Relaxed point defects in Pb2TeO6 (P312)

Each is one defect in a periodic cell, named by the atoms that it adds and removes. Nearby atoms may have rearranged, and its site needn't be the most stable one. Unless it was free, the lattice is the bulk crystal's, which may come from another functional.

O in place of one Te atom (O37Pb12Te5, charge -1, atomic moments summing to 0.9 μB), loosely relaxed in r2SCAN:
54
Lattice="8.2379 4.7561 0 0 9.5123 0 0 0 10.5954" pbc="T T T"
Pb 0.459 0.436 0.247
Pb 2.908 4.091 0.28
Pb 4.862 9.782 0.308
O 2.558 9.17 0.942
O 1.26 2.639 0.998
O 4.317 11.831 1.229
O 1.485 6.243 1.632
O 4.733 5.124 1.809
O 7.334 9.705 1.813
O 7.33 12.522 1.764
O 7.155 6.309 1.903
O 4.826 7.852 2.001
Pb 2.713 7.795 2.464
Pb 0.121 3.212 2.616
Pb 5.325 3.221 2.785
Te 8.157 11.138 2.766
Te 5.569 6.372 2.975
O 2.405 10.756 3.276
O 0.955 7.663 3.802
O 0.752 4.905 3.914
O 3.012 9.714 3.89
O 1.309 1.679 4.009
O 3.507 3.463 4.022
O 3.838 6.589 4.029
O 6.603 11.275 3.951
O 6.097 4.867 4.057
O 6.627 7.588 4.063
Pb 5.565 9.456 5.245
Pb 2.802 4.898 5.287
Pb 8.188 14.141 5.301
O 1.7 6.3 6.598
O 7.506 9.58 6.647
O 4.387 11.257 6.642
O 7.382 12.324 6.641
O 1.87 2.989 6.654
O 2.108 9.645 6.653
O 4.644 4.903 6.773
O 7.037 6.348 6.787
O 4.631 7.657 6.785
Te 2.78 1.604 7.696
Te 8.236 10.997 7.776
Te 5.459 6.319 7.935
Pb 2.786 7.923 7.875
Pb 8.187 7.86 7.856
Pb 5.541 12.657 7.855
O 1.204 1.657 8.818
O 0.726 4.847 8.848
O 0.899 7.616 8.76
O 3.643 2.861 8.89
O 3.465 9.726 8.86
O 6.667 11.128 8.864
O 6.135 4.845 8.968
O 3.884 6.47 9.017
O 6.395 7.602 9.016

O in place of one Te atom (O37Pb12Te5, charge -3, atomic moments summing to 0.9 μB), loosely relaxed in r2SCAN:
54
Lattice="8.2379 4.7561 0 0 9.5123 0 0 0 10.5954" pbc="T T T"
Pb 0.419 0.269 0.189
Pb 2.912 4.132 0.241
Pb 4.99 9.794 0.219
O 1.298 2.657 0.911
O 2.526 9.204 0.952
O 4.462 11.884 0.955
O 1.531 6.289 1.576
O 7.334 9.78 1.6
O 7.379 12.563 1.727
O 4.69 5.132 1.785
O 7.126 6.315 1.763
O 4.862 7.862 1.841
Pb 0.069 3.229 2.431
Pb 2.758 7.842 2.46
Pb 5.362 3.193 2.66
Te 8.189 11.112 2.687
Te 5.572 6.409 2.884
O 2.456 10.798 3.279
O 0.688 4.847 3.724
O 1.241 1.601 3.831
O 0.96 7.62 3.776
O 3.938 6.7 3.943
O 6.651 7.661 3.924
O 3.006 9.727 3.893
O 6.656 11.225 3.865
O 3.832 3.14 4.015
O 6.152 4.937 3.964
Pb 2.895 4.747 5.174
Pb 5.605 9.508 5.28
Pb 8.153 14.091 5.31
O 1.771 2.828 6.654
O 2.08 9.547 6.69
O 4.354 11.212 6.73
O 1.504 6.486 6.803
O 7.468 9.657 6.784
O 7.269 12.385 6.806
O 4.782 4.911 6.891
O 7.056 6.403 6.878
O 4.624 7.651 6.901
Te 2.712 11.04 7.716
Pb 8.212 7.909 7.929
Te 8.198 11.085 7.935
Pb 5.457 3.175 7.992
Te 5.484 6.329 8.039
Pb 2.725 7.847 7.978
O 1.152 1.589 8.857
O 3.51 2.879 8.865
O 3.419 9.687 8.896
O 0.687 4.883 8.977
O 0.822 7.675 9.029
O 6.594 11.158 9.011
O 6.144 4.878 9.133
O 3.893 6.447 9.122
O 6.416 7.628 9.113

O in place of one Te atom (O37Pb12Te5, charge -5, atomic moments summing to 0.9 μB), loosely relaxed in r2SCAN:
54
Lattice="8.2379 4.7561 0 0 9.5123 0 0 0 10.5954" pbc="T T T"
Pb 0.493 0.362 0.274
Pb 2.944 4.181 0.291
Pb 4.842 9.723 0.394
O 2.591 9.138 0.789
O 1.233 2.757 0.854
O 4.43 11.894 0.929
O 4.722 7.534 1.595
O 7.104 6.32 1.712
O 1.614 6.471 1.734
O 7.402 9.876 1.663
O 4.769 4.92 1.769
O 7.397 12.602 1.869
Pb 0.012 3.267 2.432
Pb 2.82 8.118 2.625
Pb 5.311 12.543 2.73
Te 5.53 6.318 2.797
Te 0.027 6.424 2.803
O 1.292 10.23 2.88
O 4.023 9.645 3.372
O 1.038 1.64 3.792
O 0.721 4.861 3.775
O 6.516 7.696 3.799
O 3.969 6.6 3.919
O 3.679 3.157 3.958
O 6.168 4.919 3.955
O 1 7.619 3.981
O 6.683 11.233 3.966
Pb 5.412 9.429 5.068
Pb 2.907 4.797 5.155
Pb 8.085 14.109 5.351
O 1.747 2.86 6.636
O 2.158 9.579 6.652
O 4.36 11.32 6.702
O 4.848 4.883 6.895
O 7.061 6.441 6.879
O 1.57 6.526 6.905
O 4.581 7.598 6.903
O 7.576 9.709 6.862
O 7.331 12.429 6.906
Te 2.733 1.583 7.678
Te 0.013 6.345 8.023
Te 5.494 6.324 8.038
Pb 8.217 7.958 7.957
Pb 2.761 7.904 8.063
Pb 5.485 12.667 8.054
O 1.166 1.586 8.817
O 3.487 2.945 8.858
O 3.508 9.763 8.854
O 0.736 4.902 9.079
O 6.172 4.892 9.144
O 3.916 6.427 9.141
O 6.407 7.646 9.101
O 0.869 7.701 9.119
O 6.641 11.182 9.093

Pb in place of one O atom (O35Pb13Te6, charge +2), loosely relaxed in r2SCAN:
54
Lattice="8.2379 4.7561 0 0 9.5123 0 0 0 10.5954" pbc="T T T"
Pb 5.755 9.615 0.13
Pb 2.037 8.526 0.166
O 5.104 5.092 1.33
O 7.014 6.926 1.45
O 4.502 11.296 1.389
O 1.878 3.058 1.531
O 7.532 12.577 1.525
O 7.677 9.837 1.564
O 1.773 6.647 1.758
O 4.447 7.791 1.772
Pb 5.542 3.26 2.515
Te 2.765 11.086 2.553
Pb 0.106 3.358 2.744
Te 0.068 6.512 2.704
Te 5.562 6.471 2.652
Pb 2.898 7.815 3.338
O 3.718 2.853 3.641
O 6.387 4.99 3.563
O 6.687 11.379 3.726
O 1.179 1.866 3.814
O 6.439 7.728 3.826
O 0.731 5.106 3.853
O 4.075 6.195 3.888
O 0.872 7.833 3.907
O 3.507 9.665 4.007
Pb 8.181 4.963 5.248
Pb 5.637 9.662 5.248
Pb 2.735 4.443 5.332
O 4.794 4.835 6.734
O 1.53 6.296 6.748
O 4.675 7.648 6.675
O 1.98 9.658 6.757
O 4.262 11.144 6.802
O 7.353 12.331 6.846
O 1.768 2.821 6.885
O 7.062 6.378 6.893
O 7.487 9.564 6.948
Pb 2.739 7.859 7.549
Te 5.403 6.291 7.856
Pb 5.471 12.567 7.862
Te 0.001 6.264 7.963
Pb 8.194 7.851 8.047
Te 2.699 11.02 7.952
O 3.781 6.485 8.878
O 3.617 2.818 9.04
O 5.875 4.81 9.05
O 1.002 7.614 8.962
O 3.4 9.515 8.969
O 1.152 1.584 9.116
O 0.699 4.859 9.126
O 6.687 11.218 9.115
O 6.378 7.397 9.167
Pb 2.8 4.613 10.499
Pb 7.432 5.227 10.586

Pb in place of one O atom (O35Pb13Te6, charge +4), loosely relaxed in r2SCAN:
54
Lattice="8.2379 4.7561 0 0 9.5123 0 0 0 10.5954" pbc="T T T"
Pb 2.408 10.175 0.227
O 1.637 6.523 1.415
O 7.699 9.563 1.432
O 7.245 12.242 1.365
O 4.906 4.861 1.547
O 7.104 6.473 1.584
O 4.6 7.645 1.648
O 1.852 2.602 1.704
O 4.201 11.116 1.825
Te 0.048 6.305 2.519
Te 5.547 6.292 2.717
Pb 5.583 12.659 2.691
Pb 2.808 7.723 2.794
Pb 8.22 7.919 2.751
Te 2.814 1.79 3.173
O 0.847 7.744 3.583
O 0.809 4.943 3.654
O 6.732 11.136 3.672
O 6.283 4.862 3.778
O 3.195 9.588 3.826
O 3.969 6.326 3.855
O 6.414 7.605 3.856
O 1.188 1.887 4.114
O 3.836 3.027 4.076
Pb 8.156 4.724 5.387
Pb 2.699 4.857 5.448
Pb 5.621 9.481 5.366
O 2.043 9.675 6.749
O 4.298 11.256 6.665
O 1.751 2.929 6.807
O 4.75 4.961 6.847
O 1.507 6.49 6.802
O 7.282 12.405 6.818
O 4.621 7.713 6.863
O 7.483 9.659 6.895
O 7.083 6.393 6.965
Te 2.746 1.622 7.762
Pb 5.43 3.154 7.853
Pb 2.694 7.939 7.853
Te 5.436 6.368 7.974
Pb 8.217 7.931 8.008
Te 8.196 11.123 7.966
O 3.522 9.714 8.92
O 3.6 2.865 8.985
O 0.856 7.73 9.025
O 1.264 1.634 9.079
O 0.671 4.938 9.086
O 5.922 4.864 9.138
O 3.832 6.54 9.071
O 6.626 11.275 9.09
O 6.404 7.602 9.161
Pb 7.632 4.573 10.531
Pb 2.815 4.898 10.49
Pb 5.847 9.447 10.58

Pb in place of one O atom (O35Pb13Te6, charge +3, atomic moments summing to 0.8 μB), loosely relaxed in r2SCAN:
54
Lattice="8.2379 4.7561 0 0 9.5123 0 0 0 10.5954" pbc="T T T"
Pb 5.852 9.328 0.016
Pb 2.637 10.629 0.145
O 1.577 6.386 1.421
O 4.753 7.607 1.432
O 7.265 12.245 1.418
O 4.884 4.84 1.539
O 7.631 9.519 1.518
O 7.172 6.367 1.669
O 1.905 2.721 1.867
O 4.234 11.171 1.954
Pb 2.766 8.001 2.467
Te 0.043 6.274 2.583
Te 5.491 6.32 2.661
Pb 5.608 12.698 2.731
Pb 8.2 7.876 2.825
Te 2.837 1.832 3.317
O 3.848 6.511 3.64
O 0.855 7.681 3.608
O 0.75 4.899 3.745
O 6.707 11.146 3.727
O 6.331 7.645 3.821
O 6.134 4.928 3.853
O 3.304 9.68 4.001
O 1.156 1.827 4.174
O 3.838 3.12 4.161
Pb 2.789 5.058 5.318
Pb 5.558 9.448 5.335
Pb 8.138 14.108 5.337
O 2.021 9.625 6.641
O 1.822 2.979 6.744
O 4.315 11.278 6.67
O 1.48 6.484 6.808
O 4.601 7.608 6.834
O 4.725 4.89 6.936
O 7.058 6.362 6.915
O 7.457 9.661 6.883
O 7.264 12.394 6.871
Te 2.705 1.567 7.653
Pb 2.695 7.902 7.847
Pb 8.229 7.917 7.893
Te 5.457 6.325 7.995
Te 8.181 11.095 7.982
Pb 5.413 12.628 7.952
O 3.499 9.656 8.784
O 1.175 1.581 8.905
O 3.534 2.71 9.072
O 0.653 4.894 9.07
O 3.861 6.529 9.103
O 6.44 7.588 9.125
O 0.874 7.671 9.053
O 6.63 11.256 9.13
O 6.012 4.844 9.169
Pb 7.809 4.518 10.533
Pb 2.775 4.963 10.546

Pb in place of one O atom (O35Pb13Te6, charge +1, atomic moments summing to 0.9 μB), loosely relaxed in r2SCAN:
54
Lattice="8.2379 4.7561 0 0 9.5123 0 0 0 10.5954" pbc="T T T"
Pb 2.676 4.537 0.032
Pb 5.829 9.682 0.058
Pb 2.653 8.099 0.437
O 4.924 4.976 1.321
O 7.009 6.745 1.347
O 4.437 11.216 1.332
O 7.469 12.421 1.42
O 1.793 2.917 1.452
O 7.719 9.752 1.515
O 1.803 6.519 1.872
O 4.402 7.698 1.887
Pb 5.508 12.69 2.434
Te 2.742 10.959 2.531
Te 5.566 6.33 2.568
Pb 0.052 3.249 2.685
Te 0.061 6.451 2.682
O 6.505 4.863 3.4
O 3.64 2.868 3.52
O 6.615 11.256 3.639
O 1.163 1.781 3.782
O 6.426 7.621 3.75
O 0.699 7.858 3.828
O 0.651 5.013 3.857
O 4.222 5.923 3.886
Pb 2.925 7.703 3.911
O 3.604 9.791 3.951
Pb 2.74 4.397 5.228
Pb 8.114 4.965 5.211
Pb 5.65 9.697 5.235
O 4.564 7.674 6.706
O 1.984 9.745 6.737
O 1.532 6.425 6.777
O 4.268 11.31 6.779
O 1.763 2.911 6.851
O 4.693 4.947 6.891
O 7.003 6.495 6.86
O 7.496 9.704 6.907
O 7.319 12.453 6.87
Pb 2.687 7.975 7.688
Te 2.696 1.6 7.921
Pb 5.456 3.204 7.932
Te 5.406 6.412 7.932
Pb 8.176 7.954 7.979
Te 8.226 11.139 7.964
O 3.423 9.657 8.944
O 3.589 2.91 9.047
O 0.938 7.702 9.029
O 1.113 1.7 9.058
O 0.633 4.943 9.111
O 6.073 4.973 9.088
O 3.813 6.643 9.052
O 6.321 7.692 9.063
O 6.649 11.312 9.118
Pb 7.867 5.004 10.53

Pb in place of one Te atom (O36Pb13Te5, charge -2), loosely relaxed in r2SCAN:
54
Lattice="8.2379 4.7561 0 0 9.5123 0 0 0 10.5954" pbc="T T T"
Pb 2.693 4.707 0.083
Pb 0.073 9.484 0.088
Pb 5.482 9.584 0.085
O 1.696 3.035 1.413
O 2.023 9.456 1.411
O 4.527 11.28 1.414
O 4.826 4.902 1.48
O 7.073 6.478 1.48
O 4.583 7.632 1.479
O 1.584 6.362 1.6
O 7.467 9.711 1.602
O 7.423 12.454 1.602
Te 5.495 6.337 2.579
Pb 2.746 7.899 2.647
Pb 8.219 7.937 2.648
Pb 5.512 12.693 2.648
Te 0 6.341 2.716
Pb 2.743 11.091 2.651
O 6.261 4.955 3.695
O 3.911 6.364 3.694
O 6.306 7.702 3.693
O 0.663 4.904 3.817
O 0.909 7.639 3.813
O 6.662 11.237 3.819
O 0.963 1.769 3.883
O 3.799 3.033 3.884
O 3.469 9.455 3.892
Pb 0.014 0.07 5.209
Pb 2.803 4.708 5.215
Pb 5.424 9.481 5.211
O 1.859 2.903 6.84
O 4.815 4.9 6.785
O 7.078 6.47 6.786
O 4.583 7.645 6.786
O 2.046 9.666 6.838
O 4.333 11.204 6.839
O 1.579 6.446 6.874
O 7.543 9.672 6.878
O 7.354 12.409 6.876
Te 5.492 6.338 7.907
Pb 2.744 7.921 7.945
Pb 8.235 7.924 7.946
Te 2.745 11.092 7.945
Pb 5.497 12.683 7.945
Te 8.237 11.096 7.985
O 3.634 2.905 9.049
O 6.184 4.917 9.018
O 3.912 6.448 9.015
O 6.374 7.656 9.015
O 1.159 1.689 9.053
O 0.673 4.899 9.108
O 0.907 7.649 9.104
O 3.442 9.665 9.053
O 6.652 11.227 9.108

Pb in place of one Te atom (O36Pb13Te5, charge -1, atomic moments summing to 0.9 μB), loosely relaxed in r2SCAN:
54
Lattice="8.2379 4.7561 0 0 9.5123 0 0 0 10.5954" pbc="T T T"
Pb 2.688 4.705 0.075
Pb 0.075 9.473 0.08
Pb 5.486 9.583 0.078
O 1.707 3.049 1.429
O 2.009 9.459 1.414
O 4.535 11.258 1.418
O 4.818 4.902 1.484
O 7.079 6.466 1.484
O 4.589 7.641 1.482
O 1.591 6.362 1.602
O 7.473 9.707 1.595
O 7.422 12.457 1.6
Te 5.498 6.338 2.581
Pb 2.745 7.9 2.647
Pb 5.511 12.691 2.645
Te 0.003 6.339 2.714
Pb 8.213 7.937 2.65
Pb 2.746 11.087 2.651
O 6.259 4.949 3.701
O 3.907 6.366 3.694
O 6.307 7.704 3.697
O 0.669 4.902 3.818
O 0.901 7.65 3.811
O 6.655 11.225 3.81
O 0.951 1.743 3.875
O 3.787 3.045 3.876
O 3.478 9.456 3.887
Pb 0.001 0.07 5.218
Pb 2.806 4.708 5.22
Pb 5.418 9.477 5.219
O 1.862 2.915 6.841
O 4.81 4.902 6.788
O 7.084 6.461 6.794
O 4.589 7.652 6.793
O 2.042 9.671 6.834
O 4.337 11.202 6.84
O 1.59 6.441 6.872
O 7.543 9.673 6.872
O 7.361 12.422 6.878
Pb 5.492 3.173 7.946
Te 5.492 6.337 7.913
Pb 2.744 7.927 7.944
Pb 8.236 7.928 7.946
Te 2.747 11.097 7.946
Te 0.006 6.337 7.98
O 6.186 4.916 9.024
O 3.904 6.442 9.015
O 6.37 7.667 9.015
O 1.155 1.687 9.05
O 3.63 2.914 9.052
O 0.68 4.9 9.108
O 0.905 7.656 9.098
O 3.445 9.668 9.055
O 6.648 11.217 9.094

Te in place of one O atom (O35Pb12Te7, charge +2), loosely relaxed in r2SCAN:
54
Lattice="8.2379 4.7561 0 0 9.5123 0 0 0 10.5954" pbc="T T T"
Pb 7.284 4.605 0.099
Pb 5.827 9.548 0.095
Te 2.051 9.67 0.374
O 5.133 4.855 1.516
O 4.863 7.619 1.503
O 1.617 6.23 1.596
O 7.283 6.44 1.648
O 4.502 11.309 1.615
O 7.36 12.269 1.596
O 7.563 9.588 1.697
O 2.06 3.146 1.78
Pb 2.885 7.817 2.447
Te 0.076 6.295 2.747
Te 5.642 6.345 2.697
Te 2.927 11.199 2.725
Pb 0.128 3.159 2.795
Pb 5.623 12.686 2.858
O 3.5 9.593 3.61
O 1.26 1.543 3.689
O 3.973 6.395 3.66
O 1.02 7.701 3.675
O 0.693 4.902 3.932
O 6.286 4.931 3.875
O 6.487 7.63 3.861
O 6.786 11.246 3.932
O 3.783 2.83 3.976
Pb 5.505 9.478 5.248
Pb 2.732 4.862 5.3
Pb 0.064 9.439 5.294
O 4.734 4.964 6.726
O 1.757 2.925 6.756
O 1.485 6.45 6.792
O 7.014 6.453 6.82
O 4.511 7.736 6.803
O 7.288 12.436 6.781
O 7.411 9.696 6.871
O 4.261 11.078 6.896
O 2.023 9.68 6.962
Pb 5.406 3.165 7.774
Te 2.64 1.704 7.919
Te 5.393 6.389 7.87
Pb 2.652 7.892 7.906
Pb 8.128 7.958 7.923
Te 8.16 11.127 7.946
O 3.58 2.974 8.986
O 5.89 4.894 8.974
O 3.807 6.496 9.005
O 0.833 7.689 9.024
O 1.113 1.802 9.069
O 0.589 4.929 9.086
O 6.308 7.619 9.064
O 6.593 11.344 9.06
O 3.259 9.716 9.391
Pb 2.701 4.767 10.548

Te in place of one O atom (O35Pb12Te7, charge +4), loosely relaxed in r2SCAN:
54
Lattice="8.2379 4.7561 0 0 9.5123 0 0 0 10.5954" pbc="T T T"
Pb 7.902 14.042 0.019
Pb 5.843 9.299 0.073
O 1.527 6.351 1.4
O 4.823 7.61 1.375
O 7.248 12.222 1.367
O 4.834 4.851 1.531
O 7.636 9.473 1.471
O 1.826 2.436 1.567
O 7.165 6.261 1.742
O 4.198 11.191 1.683
Pb 2.671 8.147 2.226
Te 0.024 6.247 2.567
Te 5.417 6.349 2.654
Pb 5.631 12.736 2.678
Pb 8.149 7.84 2.776
Te 2.846 1.763 3.159
O 3.745 6.623 3.539
O 0.785 7.626 3.61
O 6.612 11.072 3.625
O 0.74 4.835 3.699
O 6.305 7.642 3.823
O 3.765 3.159 3.904
O 6.004 4.942 3.897
O 1.196 1.855 4.04
O 3.44 9.764 3.989
Pb 2.818 5.131 5.154
Pb 8.146 14.069 5.212
Pb 5.575 9.427 5.277
O 1.545 6.473 6.749
O 2.041 9.604 6.674
O 1.806 2.964 6.825
O 7.51 9.664 6.813
O 4.333 11.356 6.753
O 7.323 12.403 6.781
O 4.664 7.622 6.923
O 4.707 4.901 7.049
O 7.112 6.33 7.025
Te 2.713 11.06 7.622
Pb 2.737 7.852 7.854
Pb 8.198 7.96 7.92
Te 8.229 11.098 7.899
Pb 5.54 12.684 7.953
Te 5.498 6.325 8.097
O 3.47 9.706 8.871
O 0.685 4.91 9.026
O 0.906 7.671 8.995
O 6.666 11.247 9.045
O 1.333 1.615 9.113
O 3.905 6.583 9.195
O 6.498 7.583 9.217
O 3.595 2.644 9.325
O 6.072 4.843 9.256
Pb 2.762 5.043 10.592
Te 2.808 10.845 10.574

Te in place of one O atom (O35Pb12Te7, charge +6), loosely relaxed in r2SCAN:
54
Lattice="8.2379 4.7561 0 0 9.5123 0 0 0 10.5954" pbc="T T T"
Pb 5.833 9.302 0.021
O 1.581 6.665 1.337
O 7.734 9.578 1.316
O 7.218 12.277 1.297
O 1.779 2.486 1.458
O 4.768 4.922 1.646
O 7.044 6.478 1.617
O 4.153 11.215 1.585
O 4.561 7.673 1.687
Te 0.01 6.325 2.449
Pb 5.608 12.732 2.642
Pb 8.15 7.963 2.699
Te 5.497 6.337 2.773
Pb 2.75 7.741 2.802
Te 2.783 1.804 3.017
O 0.849 4.959 3.529
O 0.775 7.751 3.555
O 6.663 11.093 3.557
O 3.226 9.644 3.663
O 6.22 4.896 3.835
O 3.824 3.001 3.932
O 3.94 6.438 3.944
O 6.399 7.657 3.887
O 1.175 1.934 3.952
Pb 5.597 9.46 5.327
Pb 8.12 14.184 5.333
Pb 2.775 4.848 5.403
O 2.153 9.563 6.601
O 1.548 6.463 6.714
O 1.766 2.892 6.784
O 7.521 9.628 6.756
O 4.346 11.404 6.766
O 7.295 12.388 6.785
O 7.101 6.295 7.045
O 4.684 7.636 6.952
O 4.679 4.883 7.095
Te 2.726 11.029 7.589
Pb 2.735 7.827 7.854
Pb 8.186 7.936 7.925
Te 8.225 11.075 7.86
Pb 5.553 12.671 8.013
Te 5.486 6.319 8.115
O 3.493 9.712 8.873
O 1.318 1.551 9.046
O 0.717 4.891 8.965
O 0.88 7.659 8.963
O 6.654 11.15 9.026
O 3.913 6.604 9.226
O 6.508 7.561 9.232
O 6.043 4.833 9.297
O 3.535 2.638 9.376
Te 2.749 10.808 10.515
Pb 2.758 5.094 10.585
Pb 7.919 14.08 10.579

Te in place of one O atom (O35Pb12Te7, charge -2), loosely relaxed in r2SCAN:
54
Lattice="8.2379 4.7561 0 0 9.5123 0 0 0 10.5954" pbc="T T T"
Pb 5.803 9.412 0.105
Te 2.62 9.602 0.314
O 4.86 7.643 1.529
O 4.999 4.9 1.557
O 4.564 11.437 1.596
O 1.955 3.039 1.676
O 7.264 6.406 1.684
O 7.5 12.358 1.744
O 1.572 6.08 1.767
O 7.47 9.573 1.814
Pb 2.74 7.872 2.561
Te 5.589 6.362 2.685
Te 2.949 11.209 2.711
Pb 0.105 3.092 2.832
Te 0.037 6.232 2.88
Pb 5.642 12.748 2.851
O 1.291 1.528 3.727
O 3.954 6.479 3.713
O 3.626 9.727 3.708
O 3.691 3.008 3.858
O 6.262 4.966 3.877
O 6.45 7.619 3.878
O 0.604 4.783 4.046
O 0.991 7.482 3.984
O 6.675 11.199 3.952
Pb 5.391 9.389 5.335
Pb 2.668 4.983 5.43
Pb 0.115 9.443 5.415
O 1.603 2.965 6.575
O 4.886 4.91 6.582
O 4.177 11.329 6.58
O 7.056 6.478 6.747
O 4.529 7.606 6.82
O 7.423 9.677 6.845
O 2.018 9.753 6.822
O 7.294 12.374 6.763
O 1.482 6.408 7.04
Te 2.608 1.786 7.727
Pb 5.381 3.15 7.73
Te 5.445 6.286 7.821
Pb 8.104 7.961 7.903
Te 8.075 11.094 8.001
Pb 2.69 7.933 8.288
O 3.379 3.361 8.588
O 6.264 4.803 8.794
O 6.346 11.138 8.904
O 1.1 1.833 8.96
O 3.99 6.104 9.005
O 6.306 7.554 9.04
O 3.575 10.346 9.085
O 0.431 4.884 9.179
O 0.451 7.611 9.234
Pb 2.714 4.728 10.55
Pb 7.732 4.568 10.572

Te in place of one O atom (O35Pb12Te7, charge -4), loosely relaxed in r2SCAN:
54
Lattice="8.2379 4.7561 0 0 9.5123 0 0 0 10.5954" pbc="T T T"
Pb 2.596 4.784 0.034
Pb 5.839 9.455 0.138
O 4.955 4.915 1.481
O 4.965 7.665 1.492
O 4.629 11.292 1.541
O 1.805 3.166 1.584
O 7.301 6.34 1.689
O 1.543 6.1 1.794
O 7.563 12.46 1.77
O 7.392 9.698 1.921
Pb 2.805 7.961 2.444
Te 5.601 6.334 2.635
Pb 5.562 12.7 2.702
Pb 0.079 3.176 2.787
Te 2.814 11.108 2.764
Te 0.058 6.329 2.947
O 3.967 6.492 3.625
O 3.632 3.007 3.766
O 6.174 4.903 3.811
O 6.462 7.58 3.857
O 3.593 9.679 3.906
O 1.161 1.779 3.979
O 1.074 7.558 3.988
O 6.708 11.369 4.008
O 0.565 4.862 4.109
Pb 5.452 9.42 5.241
Pb 0.038 0.032 5.286
Pb 2.712 4.926 5.296
O 1.961 9.994 6.533
O 4.23 11.494 6.473
O 1.661 3.182 6.647
O 4.929 4.884 6.621
O 4.749 7.597 6.693
O 7.148 6.388 6.812
O 7.365 12.358 6.893
O 1.362 6.039 7.022
O 7.192 9.628 7.076
Te 2.657 1.839 7.595
Pb 5.432 3.156 7.802
Te 5.475 6.285 7.838
Pb 2.63 7.887 7.785
Pb 8.132 7.922 7.943
Te 8.07 11.017 8.098
O 3.459 3.223 8.709
O 3.677 10.114 8.658
O 1.183 1.753 8.867
O 6.215 4.821 8.907
O 3.925 6.231 8.884
O 6.35 7.501 9.074
O 6.409 11.278 9.108
O 0.366 4.794 9.311
O 0.644 7.469 9.269
Te 2.844 9.421 10.466
Pb 7.939 14.049 10.525

Te in place of one O atom (O35Pb12Te7, charge +3, atomic moments summing to 0.8 μB), loosely relaxed in r2SCAN:
54
Lattice="8.2379 4.7561 0 0 9.5123 0 0 0 10.5954" pbc="T T T"
Te 2.725 1.666 0.229
O 1.817 3.081 1.111
O 4.43 11.355 1.097
O 1.51 6.511 1.444
O 7.581 9.607 1.448
O 7.269 12.356 1.424
O 4.851 4.921 1.498
O 4.751 7.647 1.536
O 7.206 6.351 1.632
Pb 5.454 3.161 2.549
Pb 0.011 3.167 2.632
Te 8.194 11.084 2.572
Te 5.534 6.306 2.681
Pb 2.782 7.906 2.658
Te 2.698 10.939 3.369
O 6.55 11.114 3.598
O 0.72 4.903 3.659
O 3.908 6.403 3.726
O 0.771 7.647 3.702
O 6.131 4.83 3.78
O 6.426 7.611 3.797
O 3.788 2.837 3.954
O 1.08 1.967 4.176
O 3.344 9.521 4.393
Pb 2.783 4.867 5.283
Pb 5.666 9.396 5.301
Pb 8.045 14.125 5.299
O 1.965 9.614 6.741
O 1.861 2.938 6.845
O 1.585 6.433 6.781
O 4.671 7.612 6.8
O 7.564 9.635 6.839
O 4.317 11.283 6.836
O 7.321 12.363 6.825
O 4.758 4.852 6.932
O 7.113 6.352 6.89
Pb 2.771 7.891 7.826
Te 2.686 11.018 7.755
Pb 0.009 3.158 7.936
Te 0.02 6.32 7.928
Te 5.514 6.311 7.964
Pb 5.502 12.63 7.975
O 3.444 9.67 8.927
O 1.192 1.613 9.043
O 0.935 7.637 9.012
O 6.104 4.831 9.141
O 0.686 4.896 9.063
O 3.957 6.572 9.065
O 6.487 7.546 9.108
O 6.68 11.223 9.081
O 3.458 2.7 9.283
Pb 7.966 14.039 10.509
Pb 2.689 5.172 10.577
Pb 5.77 9.339 10.569

Te in place of one O atom (O35Pb12Te7, charge +1, atomic moments summing to 0.7 μB), loosely relaxed in r2SCAN:
54
Lattice="8.2379 4.7561 0 0 9.5123 0 0 0 10.5954" pbc="T T T"
Pb 7.465 4.594 0.034
Pb 5.762 9.525 0.083
Te 2.209 9.644 0.505
O 5.092 4.863 1.493
O 4.835 7.622 1.515
O 1.616 6.234 1.626
O 7.28 6.413 1.638
O 7.388 12.312 1.602
O 7.534 9.604 1.69
O 4.482 11.289 1.664
O 2.029 3.123 1.785
Pb 2.858 7.831 2.56
Te 5.624 6.333 2.668
Te 2.884 1.677 2.793
Pb 0.101 3.16 2.782
Te 0.064 6.297 2.754
Pb 5.6 12.694 2.809
O 3.968 6.383 3.674
O 3.491 9.62 3.741
O 1.242 1.635 3.815
O 6.251 4.922 3.848
O 6.467 7.616 3.838
O 0.994 7.66 3.752
O 0.663 4.893 3.936
O 6.753 11.253 3.907
O 3.767 2.88 3.968
Pb 2.723 4.821 5.322
Pb 0.012 9.464 5.313
Pb 5.515 9.49 5.273
O 1.751 2.935 6.746
O 4.746 4.953 6.74
O 1.493 6.437 6.827
O 7.014 6.454 6.844
O 4.523 7.708 6.77
O 2.011 9.686 6.78
O 4.26 11.186 6.757
O 7.287 12.42 6.821
O 7.423 9.685 6.924
Te 2.662 1.648 7.845
Pb 5.399 3.163 7.808
Te 5.386 6.387 7.882
Pb 2.655 7.942 7.864
Pb 8.161 7.94 7.958
Te 8.171 11.123 7.986
O 3.556 2.955 8.946
O 1.114 1.715 9
O 5.91 4.901 9.003
O 3.792 6.505 8.986
O 0.837 7.714 9.03
O 3.385 9.72 9.02
O 0.602 4.93 9.129
O 6.306 7.628 9.07
O 6.595 11.34 9.097
Pb 2.743 4.769 10.57
